Crystal record: MnNiZn6 (I4/mmm)

This crystal was built from MnRhZn6 (Fm-3m; itself a constructed crystal) by replacing Rh by Ni.

VASP relaxed the cell in r2SCAN, with PBE PAW potentials (Mn_pv, Ni, Zn), a 500 eV cutoff, Gaussian smearing of 0.1 eV. That geometry also served for LDA (GPAW). A copy was also relaxed with PBEsol (VASP).

Computing times, on virtual CPUs of a shared Intel Xeon server
Method | k-points | One run
r2SCAN (VASP) | 7×7×5 | not given
PBEsol (VASP) | 7×7×5 | not given
LDA (GPAW) | 7×7×5 | 8.6 min on 8 CPUs
MGGAC (VASP) | 7×7×5 | not given
r2SCAN+rVV10 (VASP) | 7×7×5 | not given
PBEsol+DMFT (w2dynamics) | 10×10×10 | not given
One run is the wall time to compute the 16-atom cell from scratch, at fixed geometry with those k-points, plus any analysis of its bands, orbitals and charges, which differs between methods. DMFT's k-points and times are for primitive cells, which can have fewer atoms, and one run covers its bands and all the iterations of its loop.

r2SCAN tends to overstate a metal's moments. The formation energy's elemental references include antiferromagnetic fcc Mn. Optical values are for the mean permittivity over polarisations, from direct transitions, broadened by 0.1 eV or more, and lack excitons, local fields and phonons. They have a k-mesh of their own (10×10×8), which can leave them a few per cent off. Free electrons have Gaussian fillings of 0.2 eV here, and an assumed damping of 0.1 eV. In tests on known metals, the reflectance of orange or red light was typically 5 points off, but up to 30 in coloured ones such as copper and gold. In tests on known crystals, the index and extinction at 193 nm were typically 0.1 off, and at times 0.6. The density of states is a broadened average over interpolated bands, and can be 20% or more from the value at the Fermi level itself. Bulk MnNiZn6 was computed with one antiparallel order, which can lower its symmetry. At its relaxed geometry under PBEsol, the parallel order ends about 190 meV per magnetic atom higher, and no other order was tried. That test may not hold for r2SCAN, which finds much larger moments.

Property | Method and value
Formation energy (eV/atom) | r2SCAN gives −0.115, PBEsol gives −0.089
Volume per atom (Å³) | r2SCAN gives 13.21, PBEsol gives 12.79
Reflectance at 589 nm (%) | r2SCAN gives 54.5, PBEsol gives 51.5
Refractive index at 589 nm | r2SCAN gives 2.69, PBEsol gives 2.80
Extinction coefficient at 193 nm | r2SCAN gives 2.19, PBEsol gives 2.16
Density of states within 0.4 eV of E_F (states/eV per atom) | r2SCAN gives 0.34, PBEsol gives 0.39, LDA gives 0.41

It has no band gap in r2SCAN, and the states at the Fermi level are mainly Ni d, Mn d and Zn p. Dynamical mean-field theory (PBEsol+DMFT in w2dynamics; U = 6 eV and J = 0.76 eV on Mn d; U = 8.5 eV and J = 0.93 eV on Ni d) describes the paramagnet at 600 K. Such results depend on U and J. The paramagnet is a bad metal, in which d electrons of Mn scatter too strongly to form quasiparticles, so it has no mass enhancement. It has unscreened d moments of up to 2.2 μB.

The machine-learned potential PET-OMat-S relaxes the crystal into a higher symmetry, or very nearly so.

data_MnNiZn6
_symmetry_space_group_name_H-M 'I4/mmm'
_symmetry_Int_Tables_number 139
_cell_length_a 5.375
_cell_length_b 5.375
_cell_length_c 7.317
_cell_angle_alpha 90
_cell_angle_beta 90
_cell_angle_gamma 90
loop_
_atom_site_label
_atom_site_fract_x
_atom_site_fract_y
_atom_site_fract_z
Mn1 0 0 0
Zn1 0 0.5 0
Zn2 0.25 0.25 0.25
Ni1 0 0 0.5